Relaxed surfaces of NbInCrO7 (P-3)

Miller indices refer to the conventional cell with roughly a = 5.2 Å, c = 11.5 Å. A slab's termination, or an adsorbate's site, needn't be the most stable one. Unless it was free, the lattice is the bulk crystal's, which may come from another functional.

A (0001) slab (2 Cr, 2 In, 2 Nb and 14 O atoms), relaxed in r2SCAN+rVV10:
20
Lattice="5.2192 0 0 -2.6096 4.52 0 0 0 26.0321" pbc="T T F"
O 2.61 1.507 7.395
Cr 2.61 1.507 8.952
O 3.438 0.168 9.52
O 1.036 1.458 9.52
O 3.354 2.893 9.52
In 0 0 10.55
O 1.832 0.023 11.97
O 4.284 1.575 11.97
O 1.713 2.922 11.97
Nb 0 3.013 12.754
Nb 2.61 1.507 13.278
O 0.896 1.597 14.062
O -1.674 2.945 14.062
O 0.778 4.497 14.062
In 0 0 15.483
O -0.745 1.627 16.512
O 1.573 3.062 16.512
O -0.828 4.352 16.512
Cr 0 3.013 17.08
O 0 3.013 18.637

A (0001) slab (4 Cr, 4 In, 4 Nb and 28 O atoms), relaxed in r2SCAN+rVV10 with the first 22 atoms held:
40
Lattice="5.2192 0 0 -2.6096 4.52 0 0 0 37.5074" pbc="T T F"
Nb 0 3.013 12.755
Nb 2.61 1.507 13.277
O 0.896 1.598 14.062
O -1.674 2.945 14.062
O 0.778 4.497 14.062
In 0 0 15.478
O -0.737 1.627 16.509
O 1.569 3.068 16.509
O -0.832 4.345 16.509
Cr 0 3.013 17.079
O 0 3.013 18.642
O 2.61 1.507 18.865
Cr 2.61 1.507 20.428
O 3.442 0.175 20.998
O 1.04 1.452 20.998
O 3.347 2.893 20.998
In 0 0 22.029
O 1.832 0.023 23.445
O 4.283 1.575 23.445
O 1.714 2.922 23.445
Nb 0 3.013 24.231
Nb 2.61 1.507 24.752
O 2.61 1.507 7.395
Cr 2.61 1.507 8.952
O 3.438 0.168 9.52
O 1.036 1.458 9.52
O 3.354 2.893 9.52
In 0 0 10.55
O 1.832 0.023 11.97
O 4.284 1.575 11.97
O 1.713 2.922 11.97
O 0.896 1.597 25.537
O -1.674 2.945 25.537
O 0.778 4.497 25.537
In 0 0 26.958
O -0.745 1.627 27.987
O 1.573 3.062 27.987
O -0.828 4.352 27.987
Cr 0 3.013 28.556
O 0 3.013 30.112
